Relaxed structures from a DFT study of the CsCl-type NiAl(110) / 3.4 O atoms per nm² / CsCl-type NiAl(110) junction

They can include metastable forms and reference structures, such as a clean host or a free molecule. Learned potentials proposed many of the starting structures, and made any amorphous part.

The stack (Al49Ni49O2), relaxed in r2SCAN under constraints:
100
Lattice="7.0148 0 0 2.3382 8.267 0 0 0 32" pbc="T T F"
Ni 3.507 0 6.5
Al 5.846 0.827 6.5
Ni 1.169 1.653 6.5
Al 3.507 2.48 6.5
Ni 5.846 3.307 6.5
Al 1.169 4.133 6.5
Ni 3.507 4.96 6.5
Al 5.846 5.787 6.5
Ni 8.184 6.614 6.5
Al 3.507 7.44 6.5
Ni 0 0 8.525
Al 2.338 0.827 8.525
Ni 4.676 1.653 8.525
Al 7.015 2.48 8.525
Ni 2.338 3.307 8.525
Al 4.676 4.133 8.525
Ni 7.015 4.96 8.525
Al 2.338 5.787 8.525
Ni 4.676 6.614 8.525
Al 7.015 7.44 8.525
Ni 3.504 0.003 10.542
Al 5.836 0.831 10.54
Ni 1.157 1.646 10.544
Ni 5.841 3.309 10.529
Ni 3.514 4.963 10.531
Ni 8.199 6.619 10.539
Al 3.519 7.436 10.544
Al 3.492 2.487 10.56
Al 1.169 4.134 10.571
Al 5.861 5.784 10.55
Al 2.351 5.783 12.547
Al 7.01 7.441 12.545
Al 2.342 0.82 12.557
Ni 4.662 1.675 12.577
Al 7.002 2.483 12.551
Al 4.68 4.138 12.558
Ni 7.007 4.958 12.637
Ni 4.711 6.593 12.582
Ni 9.351 8.266 12.552
Ni 2.326 3.316 12.654
Ni 1.123 1.609 14.52
Ni 5.814 3.28 14.548
Ni 3.562 5.013 14.532
Ni 8.225 6.626 14.498
Ni 3.491 0.003 14.556
Al 5.827 0.775 14.55
Al 3.47 2.481 14.649
Al 3.513 7.442 14.561
Al 8.181 4.144 14.674
Al 5.916 5.817 14.743
Ni 0.022 0.077 16.596
Al 2.407 0.781 16.603
Ni 5.004 1.541 16.595
O 3.331 2.558 16.605
Al 7.123 2.591 16.605
O 1.184 4.143 16.605
Al 4.609 4.09 16.605
Al 2.092 5.823 16.606
Ni 4.463 6.526 16.601
Ni 6.961 7.353 16.612
Al 8.179 4.141 18.537
Al 5.913 5.813 18.465
Al 5.818 0.765 18.643
Al 3.466 2.477 18.558
Al 3.505 7.437 18.637
Ni 3.476 0 18.654
Ni 1.12 1.604 18.686
Ni 5.812 3.273 18.66
Ni 3.561 5.008 18.68
Ni 8.222 6.616 18.716
Al 2.338 0.815 20.649
Ni 4.663 1.669 20.63
Ni 2.325 3.308 20.568
Al 4.677 4.131 20.645
Ni 7.001 4.951 20.584
Ni 4.699 6.588 20.629
Ni 9.346 8.26 20.649
Al 7.002 2.475 20.652
Al 2.343 5.777 20.658
Al 7.002 7.436 20.654
Al 5.841 0.82 22.652
Ni 1.165 1.647 22.652
Al 3.503 2.474 22.652
Ni 5.841 3.3 22.652
Al 8.179 4.127 22.652
Ni 3.503 4.954 22.652
Al 5.841 5.781 22.652
Ni 8.179 6.607 22.652
Al 3.503 7.434 22.652
Ni 5.841 8.261 22.652
Al 2.334 0.82 24.677
Ni 4.672 1.647 24.677
Al 7.01 2.474 24.677
Ni 2.334 3.3 24.677
Al 4.672 4.127 24.677
Ni 7.01 4.954 24.677
Al 2.334 5.781 24.677
Ni 4.672 6.607 24.677
Al 7.01 7.434 24.677
Ni 9.348 8.261 24.677

The stack (Al49Ni49O2), relaxed in r2SCAN under constraints:
100
Lattice="7.0148 0 0 2.3382 8.267 0 0 0 32" pbc="T T F"
Ni 3.507 0 6.5
Al 5.846 0.827 6.5
Ni 1.169 1.653 6.5
Al 3.507 2.48 6.5
Ni 5.846 3.307 6.5
Al 1.169 4.133 6.5
Ni 3.507 4.96 6.5
Al 5.846 5.787 6.5
Ni 8.184 6.614 6.5
Al 3.507 7.44 6.5
Ni 0 0 8.525
Al 2.338 0.827 8.525
Ni 4.676 1.653 8.525
Al 7.015 2.48 8.525
Ni 2.338 3.307 8.525
Al 4.676 4.133 8.525
Ni 7.015 4.96 8.525
Al 2.338 5.787 8.525
Ni 4.676 6.614 8.525
Al 7.015 7.44 8.525
Al 5.831 0.827 10.539
Ni 1.168 1.615 10.533
Ni 5.847 3.324 10.536
Al 1.192 4.101 10.507
Al 5.798 5.802 10.536
Al 3.504 7.42 10.545
Al 3.513 2.459 10.57
Ni 3.474 4.938 10.561
Ni 8.173 6.615 10.559
Ni 5.839 8.243 10.559
Ni 6.916 4.784 12.345
Ni 0.026 0.038 12.503
Al 2.322 0.846 12.58
Ni 4.683 1.549 12.633
Al 7.008 2.445 12.566
Ni 2.34 3.333 12.61
Al 4.663 4.086 12.572
Al 2.314 5.812 12.619
Al 7.017 7.401 12.628
Ni 4.615 6.657 12.666
O 7.691 5.907 13.75
Ni 3.385 0.048 14.621
Al 5.864 0.806 14.648
Ni 1.179 1.782 14.568
Al 3.525 2.5 14.609
Ni 3.659 4.943 14.555
Al 5.942 5.794 14.587
Ni 5.902 3.291 14.658
Al 1.263 4.311 14.708
Al 3.379 7.413 14.746
O 8.754 7.549 15.561
Al 2.282 0.842 16.623
Ni 4.599 1.681 16.632
Al 4.617 4.183 16.638
Ni 2.405 5.799 16.622
Ni 4.883 6.645 16.551
Al 7.239 7.381 16.579
Al 6.997 2.417 16.652
Ni 2.324 3.3 16.661
Ni 6.97 4.884 16.702
Al 3.447 7.37 18.486
Al 5.844 0.78 18.615
Ni 5.812 3.265 18.628
Al 8.171 4.111 18.642
Ni 5.861 8.214 18.565
Ni 1.159 1.606 18.666
Al 3.485 2.439 18.663
Ni 3.461 4.915 18.667
Al 5.803 5.745 18.659
Ni 8.125 6.55 18.702
Al 2.329 0.759 20.639
Ni 4.626 6.572 20.644
Ni 2.333 8.207 20.622
Ni 4.668 1.611 20.656
Al 6.984 2.43 20.658
Ni 2.294 3.233 20.667
Al 4.642 4.088 20.655
Ni 6.99 4.921 20.673
Al 2.314 5.733 20.669
Al 6.979 7.403 20.655
Al 5.816 0.773 22.673
Ni 1.14 1.599 22.673
Al 3.478 2.426 22.673
Ni 5.816 3.253 22.673
Al 8.155 4.079 22.673
Ni 3.478 4.906 22.673
Al 5.816 5.733 22.673
Ni 8.155 6.559 22.673
Al 3.478 7.386 22.673
Ni 5.816 8.213 22.673
Al 2.309 0.773 24.698
Ni 4.647 1.599 24.698
Al 6.985 2.426 24.698
Ni 2.309 3.253 24.698
Al 4.647 4.079 24.698
Ni 6.985 4.906 24.698
Al 2.309 5.733 24.698
Ni 4.647 6.559 24.698
Al 6.985 7.386 24.698
Ni 9.324 8.213 24.698

The stack (Al49Ni49O2), relaxed in r2SCAN under constraints:
100
Lattice="7.0148 0 0 2.3382 8.267 0 0 0 32" pbc="T T F"
Ni 3.507 0 6.5
Al 5.846 0.827 6.5
Ni 1.169 1.653 6.5
Al 3.507 2.48 6.5
Ni 5.846 3.307 6.5
Al 1.169 4.133 6.5
Ni 3.507 4.96 6.5
Al 5.846 5.787 6.5
Ni 8.184 6.614 6.5
Al 3.507 7.44 6.5
Ni 0 0 8.525
Al 2.338 0.827 8.525
Ni 4.676 1.653 8.525
Al 7.015 2.48 8.525
Ni 2.338 3.307 8.525
Al 4.676 4.133 8.525
Ni 7.015 4.96 8.525
Al 2.338 5.787 8.525
Ni 4.676 6.614 8.525
Al 7.015 7.44 8.525
Al 5.831 0.833 10.541
Ni 1.163 1.658 10.538
Al 3.513 2.475 10.536
Ni 5.835 3.32 10.534
Al 1.169 4.133 10.528
Al 5.846 5.785 10.522
Al 3.513 7.441 10.52
Ni 3.501 4.97 10.564
Ni 8.193 6.606 10.619
Ni 5.86 8.241 10.559
Ni 0.037 0.041 12.492
Al 2.339 0.848 12.515
Al 7.009 2.475 12.544
Ni 2.316 3.287 12.53
Ni 6.967 4.903 12.498
Ni 4.708 6.641 12.516
Ni 4.678 1.663 12.599
Al 4.652 4.143 12.578
Al 7.047 7.413 12.648
Al 2.359 5.769 12.653
Ni 5.955 3.312 14.548
Ni 3.257 0.19 14.576
Al 5.855 0.773 14.575
Ni 1.181 1.638 14.581
Al 1.231 4.21 14.57
Al 5.773 5.747 14.625
O 2.329 5.785 14.568
Al 3.434 7.344 14.57
O 7.17 7.301 14.578
Al 3.558 2.655 14.656
Ni 4.614 4.14 16.528
Al 2.469 5.68 16.477
Al 7.079 7.4 16.504
Ni 0.057 0.03 16.648
Al 2.344 0.843 16.646
Ni 4.706 1.626 16.582
Al 6.954 2.486 16.605
Ni 2.226 3.263 16.632
Ni 6.964 4.887 16.64
Ni 4.714 6.676 16.634
Ni 8.224 6.583 18.488
Al 5.859 0.819 18.609
Ni 1.171 1.666 18.611
Al 3.534 2.511 18.555
Ni 5.834 3.316 18.622
Al 8.179 4.138 18.624
Ni 3.516 4.964 18.602
Al 5.838 5.766 18.584
Al 3.531 7.44 18.629
Ni 5.89 8.246 18.584
Ni 0.031 0.015 20.628
Al 2.365 0.83 20.612
Ni 4.683 1.653 20.597
Al 7.018 2.487 20.624
Ni 2.348 3.301 20.609
Al 4.678 4.137 20.626
Ni 7.016 4.965 20.634
Al 2.35 5.793 20.6
Ni 4.706 6.619 20.638
Al 7.051 7.433 20.594
Ni 3.524 0.004 22.637
Al 5.862 0.831 22.637
Ni 1.185 1.658 22.637
Al 3.524 2.484 22.637
Ni 5.862 3.311 22.637
Al 1.185 4.138 22.637
Ni 3.524 4.964 22.637
Al 5.862 5.791 22.637
Ni 8.2 6.618 22.637
Al 3.524 7.444 22.637
Ni 0.016 0.004 24.662
Al 2.355 0.831 24.662
Ni 4.693 1.658 24.662
Al 7.031 2.484 24.662
Ni 2.355 3.311 24.662
Al 4.693 4.138 24.662
Ni 7.031 4.964 24.662
Al 2.355 5.791 24.662
Ni 4.693 6.618 24.662
Al 7.031 7.444 24.662

The stack (Al49Ni49O2), relaxed in r2SCAN under constraints:
100
Lattice="7.0148 0 0 2.3382 8.267 0 0 0 32" pbc="T T F"
Ni 3.507 0 6.5
Al 5.846 0.827 6.5
Ni 1.169 1.653 6.5
Al 3.507 2.48 6.5
Ni 5.846 3.307 6.5
Al 1.169 4.133 6.5
Ni 3.507 4.96 6.5
Al 5.846 5.787 6.5
Ni 8.184 6.614 6.5
Al 3.507 7.44 6.5
Ni 0 0 8.525
Al 2.338 0.827 8.525
Ni 4.676 1.653 8.525
Al 7.015 2.48 8.525
Ni 2.338 3.307 8.525
Al 4.676 4.133 8.525
Ni 7.015 4.96 8.525
Al 2.338 5.787 8.525
Ni 4.676 6.614 8.525
Al 7.015 7.44 8.525
Ni 1.164 1.654 10.547
Ni 5.848 3.309 10.52
Ni 3.508 4.956 10.513
Ni 8.193 6.622 10.536
Al 3.513 7.439 10.546
Al 5.837 0.83 10.551
Al 3.499 2.478 10.553
Al 8.183 4.133 10.569
Al 5.857 5.782 10.553
Ni 5.843 8.26 10.553
Al 4.674 4.122 12.533
Al 2.335 5.779 12.532
Al 2.343 0.818 12.567
Ni 4.651 1.664 12.593
Al 7.002 2.474 12.553
Ni 2.334 3.284 12.627
Ni 7.004 4.95 12.634
Ni 4.69 6.59 12.574
Al 7.008 7.434 12.567
Ni 2.339 8.264 12.568
Ni 1.155 1.626 14.545
Ni 5.826 3.262 14.525
Ni 3.504 5.003 14.48
Ni 8.174 6.568 14.471
Ni 3.521 0.004 14.599
Al 5.845 0.833 14.568
Al 3.523 7.443 14.571
Al 3.514 2.56 14.714
Al 8.169 4.095 14.662
Al 5.806 5.714 14.697
Ni 0.12 0.204 16.625
Al 2.353 0.928 16.627
Ni 4.74 1.64 16.622
Al 6.966 2.66 16.627
O 1.177 4.087 16.628
Ni 4.744 4.165 16.631
Al 2.57 5.322 16.625
Ni 4.642 6.695 16.622
O 8.43 6.692 16.634
Al 6.878 7.518 16.624
Al 3.517 2.557 18.537
Al 8.171 4.092 18.59
Al 5.803 5.714 18.552
Ni 3.525 0.003 18.651
Al 5.845 0.832 18.679
Ni 1.156 1.622 18.707
Ni 5.83 3.261 18.732
Al 3.525 7.441 18.676
Ni 3.502 5.001 18.774
Ni 8.17 6.563 18.779
Ni 2.336 3.28 20.634
Ni 7.003 4.947 20.628
Al 2.347 0.814 20.682
Ni 4.659 1.658 20.666
Al 7.009 2.467 20.696
Al 4.675 4.117 20.709
Al 2.33 5.776 20.713
Ni 4.684 6.586 20.681
Al 7.004 7.431 20.682
Ni 2.341 8.261 20.683
Al 5.846 0.818 22.697
Ni 1.169 1.645 22.697
Al 3.508 2.472 22.697
Ni 5.846 3.299 22.697
Al 1.169 4.125 22.697
Ni 3.508 4.952 22.697
Al 5.846 5.779 22.697
Ni 8.184 6.605 22.697
Al 3.508 7.432 22.697
Ni 5.846 8.259 22.697
Al 2.339 0.818 24.722
Ni 4.677 1.645 24.722
Al 7.015 2.472 24.722
Ni 2.339 3.299 24.722
Al 4.677 4.125 24.722
Ni 7.015 4.952 24.722
Al 2.338 5.779 24.722
Ni 4.677 6.605 24.722
Al 7.015 7.432 24.722
Ni 2.338 8.259 24.722

The stack (Al48Ni48O2), relaxed in r2SCAN under constraints:
98
Lattice="7.0148 0 0 2.3382 8.267 0 0 0 32" pbc="T T F"
Ni 3.507 0 6.5
Al 5.846 0.827 6.5
Ni 1.169 1.653 6.5
Al 3.507 2.48 6.5
Ni 5.846 3.307 6.5
Al 1.169 4.133 6.5
Ni 3.507 4.96 6.5
Al 5.846 5.787 6.5
Ni 8.184 6.614 6.5
Al 3.507 7.44 6.5
Ni 0 0 8.525
Al 2.338 0.827 8.525
Ni 4.676 1.653 8.525
Al 7.015 2.48 8.525
Ni 2.338 3.307 8.525
Al 4.676 4.133 8.525
Ni 7.015 4.96 8.525
Al 2.338 5.787 8.525
Ni 4.676 6.614 8.525
Al 7.015 7.44 8.525
Al 5.85 0.821 10.524
Ni 1.156 1.65 10.547
Al 3.492 2.477 10.508
Al 8.172 4.131 10.517
Ni 8.189 6.6 10.517
Al 3.504 7.438 10.548
Ni 5.828 8.256 10.539
Ni 5.814 3.322 10.624
Ni 3.538 4.948 10.594
Al 5.848 5.776 10.557
Ni 4.64 1.611 12.441
Ni 2.281 3.29 12.463
Al 2.359 5.788 12.539
Al 7.011 7.425 12.516
Ni 7 0.009 12.583
Al 2.329 0.851 12.592
Al 6.982 2.487 12.612
Ni 7.071 4.962 12.556
Ni 4.698 6.623 12.565
Al 4.602 4.049 12.781
Al 5.704 0.879 14.509
Ni 3.466 2.367 14.496
Ni 8.111 6.601 14.488
Ni 5.776 8.153 14.543
Ni 1.112 1.611 14.584
Al 1.489 4.148 14.605
O 4.794 4.179 14.612
Al 5.845 5.675 14.592
Al 3.412 7.31 14.588
Al 4.377 4.074 16.383
Al 2.217 0.586 16.531
Al 6.861 2.279 16.548
O 5.677 5.548 16.462
Ni 2.153 5.59 16.528
Ni 9.152 8.095 16.478
Ni 4.51 1.419 16.568
Ni 2.189 3.013 16.574
Al 6.893 7.101 16.551
Al 7.999 3.968 18.404
Al 5.66 5.54 18.365
Al 3.33 7.137 18.379
Al 5.69 0.596 18.531
Ni 1.01 1.391 18.517
Ni 5.616 3.067 18.483
Ni 3.311 4.674 18.545
Al 3.324 2.236 18.553
Ni 8.007 6.43 18.616
Ni 5.716 8.037 18.566
Ni 4.51 6.375 20.446
Al 2.16 0.587 20.532
Ni 4.507 1.419 20.534
Al 6.839 2.255 20.505
Ni 2.139 3.088 20.522
Al 4.497 3.9 20.523
Ni 6.829 4.724 20.457
Al 2.17 5.548 20.538
Ni 9.205 8.025 20.51
Al 6.843 7.205 20.554
Al 5.667 0.589 22.535
Ni 0.991 1.415 22.535
Al 3.329 2.242 22.535
Ni 5.667 3.069 22.535
Al 8.006 3.895 22.535
Ni 3.329 4.722 22.535
Al 5.667 5.549 22.535
Ni 8.006 6.376 22.535
Al 3.329 7.202 22.535
Ni 5.667 8.029 22.535
Al 2.16 0.589 24.56
Ni 4.498 1.415 24.56
Al 6.837 2.242 24.56
Ni 2.16 3.069 24.56
Al 4.498 3.895 24.56
Ni 6.837 4.722 24.56
Al 2.16 5.549 24.56
Ni 4.498 6.376 24.56
Al 6.837 7.202 24.56
Ni 9.175 8.029 24.56

The stack (Al49Ni49O2), relaxed in r2SCAN under constraints:
100
Lattice="7.0148 0 0 2.3382 8.267 0 0 0 32" pbc="T T F"
Ni 3.507 0 6.5
Al 5.846 0.827 6.5
Ni 1.169 1.653 6.5
Al 3.507 2.48 6.5
Ni 5.846 3.307 6.5
Al 1.169 4.133 6.5
Ni 3.507 4.96 6.5
Al 5.846 5.787 6.5
Ni 8.184 6.614 6.5
Al 3.507 7.44 6.5
Ni 0 0 8.525
Al 2.338 0.827 8.525
Ni 4.676 1.653 8.525
Al 7.015 2.48 8.525
Ni 2.338 3.307 8.525
Al 4.676 4.133 8.525
Ni 7.015 4.96 8.525
Al 2.338 5.787 8.525
Ni 4.676 6.614 8.525
Al 7.015 7.44 8.525
Al 5.833 0.833 10.536
Ni 1.166 1.644 10.529
Ni 5.854 3.326 10.536
Al 1.17 4.132 10.534
Ni 3.5 4.937 10.543
Al 3.516 7.421 10.53
Ni 5.842 8.254 10.539
Al 3.513 2.468 10.566
Al 5.829 5.788 10.557
Ni 8.176 6.618 10.561
Ni 0.036 0.028 12.48
Al 7.002 2.483 12.55
Al 2.329 0.835 12.556
Ni 4.698 1.558 12.621
Ni 2.303 3.325 12.581
Al 4.684 4.096 12.552
Ni 7.014 4.944 12.565
Al 2.322 5.789 12.576
Ni 4.619 6.623 12.63
Al 6.997 7.405 12.594
Ni 1.127 1.696 14.539
Al 3.469 2.486 14.537
Ni 3.605 4.905 14.525
Ni 3.383 0.019 14.603
Al 5.861 0.742 14.608
Ni 5.879 3.277 14.611
Al 1.211 4.236 14.648
Al 5.904 5.77 14.578
Al 3.384 7.355 14.709
O 8.652 7.296 15.244
Al 2.228 0.792 16.626
Ni 4.356 1.833 16.583
Al 6.962 2.356 16.641
Ni 2.263 3.238 16.631
Al 4.578 4.225 16.63
Ni 2.405 5.754 16.609
Ni 4.919 6.677 16.558
Al 7.347 7.314 16.559
Ni 6.976 4.825 16.676
O 5.918 0.768 16.827
Al 3.428 7.336 18.504
Al 8.156 4.094 18.645
Ni 5.789 8.201 18.643
Al 5.815 0.756 18.675
Ni 1.162 1.623 18.727
Al 3.457 2.452 18.692
Ni 5.808 3.291 18.667
Ni 3.442 4.911 18.687
Al 5.792 5.746 18.66
Ni 8.1 6.515 18.733
Ni 2.324 8.199 20.627
Al 2.306 0.755 20.68
Ni 4.642 1.599 20.656
Al 6.961 2.43 20.681
Ni 2.273 3.234 20.689
Al 4.621 4.085 20.677
Ni 6.971 4.917 20.686
Al 2.297 5.726 20.692
Ni 4.607 6.563 20.668
Al 6.957 7.389 20.676
Al 5.795 0.766 22.691
Ni 1.119 1.592 22.691
Al 3.457 2.419 22.691
Ni 5.795 3.246 22.691
Al 8.133 4.072 22.691
Ni 3.457 4.899 22.691
Al 5.795 5.726 22.691
Ni 8.133 6.553 22.691
Al 3.457 7.379 22.691
Ni 5.795 8.206 22.691
Al 2.288 0.766 24.716
Ni 4.626 1.592 24.716
Al 6.964 2.419 24.716
Ni 2.288 3.246 24.716
Al 4.626 4.072 24.716
Ni 6.964 4.899 24.716
Al 2.288 5.726 24.716
Ni 4.626 6.553 24.716
Al 6.964 7.379 24.716
Ni 9.303 8.206 24.716

The stack (Al49Ni49O2), relaxed in r2SCAN under constraints:
100
Lattice="7.0148 0 0 2.3382 8.267 0 0 0 32" pbc="T T F"
Ni 3.507 0 6.5
Al 5.846 0.827 6.5
Ni 1.169 1.653 6.5
Al 3.507 2.48 6.5
Ni 5.846 3.307 6.5
Al 1.169 4.133 6.5
Ni 3.507 4.96 6.5
Al 5.846 5.787 6.5
Ni 8.184 6.614 6.5
Al 3.507 7.44 6.5
Ni 0 0 8.525
Al 2.338 0.827 8.525
Ni 4.676 1.653 8.525
Al 7.015 2.48 8.525
Ni 2.338 3.307 8.525
Al 4.676 4.133 8.525
Ni 7.015 4.96 8.525
Al 2.338 5.787 8.525
Ni 4.676 6.614 8.525
Al 7.015 7.44 8.525
Al 5.847 0.818 10.531
Ni 1.166 1.653 10.535
Ni 5.821 3.293 10.539
Ni 3.511 4.959 10.526
Ni 8.182 6.602 10.519
Al 3.52 7.438 10.545
Ni 3.52 0.008 10.562
Al 3.486 2.487 10.561
Al 8.17 4.128 10.559
Al 5.85 5.778 10.563
Al 7.018 2.456 12.547
Al 2.335 5.778 12.526
Ni 9.345 8.249 12.543
Al 2.321 0.858 12.558
Ni 4.677 1.616 12.557
Ni 2.277 3.331 12.631
Al 4.658 4.117 12.56
Ni 6.996 4.913 12.643
Ni 4.708 6.631 12.601
Al 7.035 7.408 12.572
Ni 3.518 0.037 14.522
Ni 5.825 3.177 14.474
Ni 3.289 4.808 14.486
Ni 8.405 6.685 14.522
Al 3.553 7.551 14.546
Al 5.882 0.816 14.614
Ni 1.167 1.72 14.639
Al 3.509 2.436 14.588
Al 5.712 5.781 14.609
Al 7.959 4.192 15.011
O 7.099 5.727 15.781
O 4.522 5.562 16.005
Al 2.35 0.738 16.62
Ni 4.656 1.493 16.584
Ni 2.365 8.24 16.625
Ni 6.979 2.514 16.665
Ni 2.456 3.22 16.657
Al 4.872 3.895 16.687
Al 2.765 5.819 16.664
Al 7.104 7.336 16.657
Al 8.169 4.093 18.51
Al 5.942 0.866 18.621
Ni 1.24 1.624 18.628
Ni 5.972 8.177 18.645
Al 3.565 2.407 18.675
Ni 8.322 6.614 18.698
Al 3.617 7.428 18.687
Ni 5.867 3.344 18.773
Ni 3.51 4.862 18.767
Al 5.904 5.754 18.756
Al 2.413 0.799 20.679
Ni 4.758 1.614 20.677
Al 7.095 2.443 20.692
Ni 2.386 3.275 20.68
Al 4.735 4.097 20.742
Ni 7.116 4.922 20.709
Al 2.404 5.757 20.718
Ni 4.739 6.589 20.727
Al 7.098 7.415 20.703
Ni 2.408 8.241 20.682
Al 5.916 0.794 22.72
Ni 1.24 1.621 22.72
Al 3.578 2.447 22.72
Ni 5.916 3.274 22.72
Al 1.24 4.101 22.72
Ni 3.578 4.928 22.72
Al 5.916 5.754 22.72
Ni 8.255 6.581 22.72
Al 3.578 7.408 22.72
Ni 5.916 8.234 22.72
Al 2.409 0.794 24.745
Ni 4.747 1.621 24.745
Al 7.086 2.447 24.745
Ni 2.409 3.274 24.745
Al 4.747 4.101 24.745
Ni 7.086 4.928 24.745
Al 2.409 5.754 24.745
Ni 4.747 6.581 24.745
Al 7.086 7.408 24.745
Ni 2.409 8.234 24.745

The stack (Al49Ni49O2), relaxed in r2SCAN under constraints:
100
Lattice="7.0148 0 0 2.3382 8.267 0 0 0 32" pbc="T T F"
Ni 3.507 0 6.5
Al 5.846 0.827 6.5
Ni 1.169 1.653 6.5
Al 3.507 2.48 6.5
Ni 5.846 3.307 6.5
Al 1.169 4.133 6.5
Ni 3.507 4.96 6.5
Al 5.846 5.787 6.5
Ni 8.184 6.614 6.5
Al 3.507 7.44 6.5
Ni 0 0 8.525
Al 2.338 0.827 8.525
Ni 4.676 1.653 8.525
Al 7.015 2.48 8.525
Ni 2.338 3.307 8.525
Al 4.676 4.133 8.525
Ni 7.015 4.96 8.525
Al 2.338 5.787 8.525
Ni 4.676 6.614 8.525
Al 7.015 7.44 8.525
Ni 1.19 1.674 10.541
Ni 3.488 4.946 10.548
Ni 8.189 6.625 10.518
Ni 5.856 8.261 10.506
Al 5.872 0.832 10.552
Al 3.522 2.481 10.552
Ni 5.841 3.313 10.56
Al 8.168 4.148 10.556
Al 5.833 5.789 10.559
Al 3.514 7.443 10.551
Al 2.388 0.822 12.529
Al 7.039 7.445 12.524
Ni 4.733 1.641 12.58
Al 7.006 2.532 12.552
Ni 2.34 3.326 12.576
Al 4.682 4.148 12.578
Ni 6.973 5.017 12.627
Al 2.324 5.797 12.554
Ni 4.646 6.624 12.609
Ni 2.405 8.265 12.627
Ni 1.299 1.851 14.387
Ni 3.738 0.158 14.469
Ni 3.486 4.909 14.534
Ni 8.085 6.583 14.546
Al 5.959 0.875 14.631
Al 3.582 2.522 14.591
Al 1.191 4.204 14.642
Ni 5.865 3.379 14.676
Al 5.751 5.9 14.746
Al 3.317 7.309 14.812
O 4.918 7.389 15.686
O 0.622 0.653 15.786
Al 2.371 0.73 16.636
Ni 4.652 1.672 16.633
Al 7.052 2.382 16.636
Ni 2.357 3.228 16.625
Al 4.6 4.239 16.643
Ni 7.042 4.913 16.629
Ni 2.356 5.754 16.648
Al 7.338 7.426 16.664
Ni 5.881 3.304 18.594
Al 1.218 4.133 18.617
Al 5.845 5.796 18.604
Al 3.481 7.373 18.606
Ni 3.552 0.013 18.666
Al 5.888 0.829 18.663
Ni 1.253 1.628 18.689
Al 3.552 2.485 18.665
Ni 3.515 4.949 18.699
Ni 8.176 6.584 18.716
Al 2.373 0.807 20.688
Ni 4.703 1.631 20.685
Al 7.041 2.481 20.663
Ni 2.364 3.294 20.666
Al 4.715 4.12 20.666
Ni 7.046 4.954 20.659
Al 2.366 5.775 20.699
Ni 4.703 6.6 20.658
Al 7.041 7.429 20.687
Ni 2.375 8.262 20.67
Al 5.877 0.817 22.693
Ni 1.2 1.644 22.693
Al 3.538 2.471 22.693
Ni 5.877 3.298 22.693
Al 1.2 4.124 22.693
Ni 3.538 4.951 22.693
Al 5.877 5.778 22.693
Ni 8.215 6.604 22.693
Al 3.538 7.431 22.693
Ni 5.877 8.258 22.693
Al 2.369 0.817 24.718
Ni 4.708 1.644 24.718
Al 7.046 2.471 24.718
Ni 2.369 3.298 24.718
Al 4.708 4.124 24.718
Ni 7.046 4.951 24.718
Al 2.369 5.778 24.718
Ni 4.708 6.604 24.718
Al 7.046 7.431 24.718
Ni 2.369 8.258 24.718

The stack (Al48Ni48O2), relaxed in r2SCAN under constraints:
98
Lattice="7.0148 0 0 2.3382 8.267 0 0 0 32" pbc="T T F"
Ni 3.507 0 6.5
Al 5.846 0.827 6.5
Ni 1.169 1.653 6.5
Al 3.507 2.48 6.5
Ni 5.846 3.307 6.5
Al 1.169 4.133 6.5
Ni 3.507 4.96 6.5
Al 5.846 5.787 6.5
Ni 8.184 6.614 6.5
Al 3.507 7.44 6.5
Ni 0 0 8.525
Al 2.338 0.827 8.525
Ni 4.676 1.653 8.525
Al 7.015 2.48 8.525
Ni 2.338 3.307 8.525
Al 4.676 4.133 8.525
Ni 7.015 4.96 8.525
Al 2.338 5.787 8.525
Ni 4.676 6.614 8.525
Al 7.015 7.44 8.525
Ni 3.499 0.005 10.541
Al 5.828 0.833 10.542
Ni 1.145 1.643 10.542
Ni 5.849 3.299 10.519
Ni 3.517 4.976 10.539
Al 5.873 5.776 10.541
Al 3.489 2.49 10.567
Al 1.179 4.129 10.569
Ni 8.208 6.604 10.553
Al 3.512 7.435 10.553
Ni 6.981 0.015 12.538
Al 2.32 0.827 12.542
Al 4.686 4.131 12.512
Ni 4.743 6.589 12.547
Al 7.021 7.442 12.519
Ni 4.645 1.665 12.609
Al 7.021 2.49 12.576
Ni 2.32 3.316 12.646
Ni 7.041 4.955 12.611
Al 2.351 5.762 12.612
Ni 1.098 1.512 14.514
Ni 5.787 3.301 14.468
Ni 3.739 5.008 14.512
Ni 8.224 6.801 14.477
Al 3.527 7.402 14.512
Ni 5.806 8.21 14.478
Al 5.735 0.878 14.72
Al 3.4 2.519 14.659
Al 6.073 5.757 14.747
Al 7.172 2.732 16.427
Al 2.103 5.71 16.41
Ni 0.107 0.011 16.527
Al 2.514 0.768 16.542
O 3.462 2.462 16.549
Al 4.688 3.972 16.549
Ni 4.553 6.493 16.531
Ni 7.006 7.42 16.553
O 1.252 4.149 16.678
Al 5.772 0.822 18.361
Al 3.505 2.448 18.444
Al 5.971 5.805 18.386
Al 1.217 4.144 18.497
Al 3.534 7.416 18.546
Ni 1.091 1.575 18.56
Ni 5.863 3.291 18.611
Ni 3.643 4.99 18.592
Ni 8.271 6.676 18.586
Ni 5.818 8.222 18.615
Ni 7.013 0.006 20.537
Al 2.348 0.822 20.545
Ni 4.704 1.649 20.493
Ni 2.379 3.298 20.458
Ni 7.042 4.951 20.486
Al 2.379 5.781 20.539
Ni 4.739 6.599 20.539
Al 7.045 2.469 20.55
Al 4.713 4.128 20.561
Al 7.05 7.432 20.551
Al 5.877 0.819 22.546
Ni 1.201 1.645 22.546
Al 3.539 2.472 22.546
Ni 5.877 3.299 22.546
Al 1.201 4.125 22.546
Ni 3.539 4.952 22.546
Al 5.877 5.779 22.546
Ni 8.215 6.606 22.546
Al 3.539 7.432 22.546
Ni 5.877 8.259 22.546
Al 2.37 0.819 24.571
Ni 4.708 1.645 24.571
Al 7.046 2.472 24.571
Ni 2.37 3.299 24.571
Al 4.708 4.125 24.571
Ni 7.046 4.952 24.571
Al 2.37 5.779 24.571
Ni 4.708 6.606 24.571
Al 7.046 7.432 24.571
Ni 2.37 8.259 24.571
